Relaxed crystal structures

K2Si2O5 (C2/c), relaxed in r2SCAN:
{"group": "C2/c", "cell": {"a": 20.575, "b": 7.358, "c": 12.896, "beta": 118.02}, "sites": [["K", "8f", 0.0652, 0.1146, 0.1659], ["K", "8f", 0.2423, 0.3056, 0.1642], ["K", "8f", 0.085, 0.398, 0.6073], ["Si", "8f", 0.0703, 0.2416, 0.8822], ["Si", "8f", 0.1582, 0.0929, 0.5033], ["Si", "8f", 0.176, 0.4402, 0.3919], ["O", "4e", 0, 0.7421, 0.25], ["O", "8f", 0.0511, 0.3006, 0.9815], ["O", "8f", 0.0953, 0.0254, 0.8916], ["O", "8f", 0.142, 0.3054, 0.4562], ["O", "8f", 0.1547, 0.0746, 0.622], ["O", "8f", 0.1389, 0.3572, 0.882], ["O", "8f", 0.1642, 0.3711, 0.2694], ["O", "8f", 0.2369, 0.0255, 0.5107]]}

Na4BaGe2Si10B2O30 (P-1), relaxed in r2SCAN:
{"group": "P-1", "cell": {"a": 7.13, "b": 9.694, "c": 9.691, "alpha": 119.84, "beta": 91.96, "gamma": 91.8}, "sites": [["Na", "2i", 0.4887, 0.7313, 0.2851], ["Na", "2i", 0.4873, 0.2924, 0.294], ["Ba", "1a", 0, 0, 0], ["Ge", "2i", 0.4983, 0.083, 0.9144], ["Si", "2i", 0.1961, 0.0651, 0.3743], ["Si", "2i", 0.2007, 0.3795, 0.0733], ["Si", "2i", 0.2008, 0.4151, 0.5765], ["Si", "2i", 0.2351, 0.5981, 0.9286], ["Si", "2i", 0.2372, 0.9126, 0.5886], ["B", "2i", 0.216, 0.5786, 0.4066], ["O", "2i", 0.0172, 0.5883, 0.4111], ["O", "2i", 0.0264, 0.6659, 0.9364], ["O", "2i", 0.0294, 0.9303, 0.6622], ["O", "2i", 0.2267, 0.9361, 0.4318], ["O", "2i", 0.2307, 0.438, 0.9436], ["O", "2i", 0.2722, 0.2378, 0.5254], ["O", "2i", 0.2734, 0.5285, 0.2448], ["O", "2i", 0.2789, 0.4617, 0.4507], ["O", "2i", 0.2937, 0.0357, 0.2166], ["O", "2i", 0.2978, 0.2176, 0.0339], ["O", "2i", 0.3071, 0.5367, 0.7497], ["O", "2i", 0.3108, 0.7351, 0.5209], ["O", "2i", 0.3734, 0.9075, 0.9085], ["O", "2i", 0.3781, 0.7316, 0.061], ["O", "2i", 0.38, 0.0478, 0.7223]]}

Bi2Si3O9 (P63/m), relaxed in r2SCAN0:
{"group": "P6_3/m", "cell": {"a": 6.828, "c": 9.425}, "sites": [["Bi", "4f", "1/3", "2/3", 0.0246], ["Si", "6h", 0.2793, 0.0673, 0.25], ["O", "6h", 0.0581, 0.8127, 0.25], ["O", "12i", 0.0832, 0.6667, 0.6084]]}
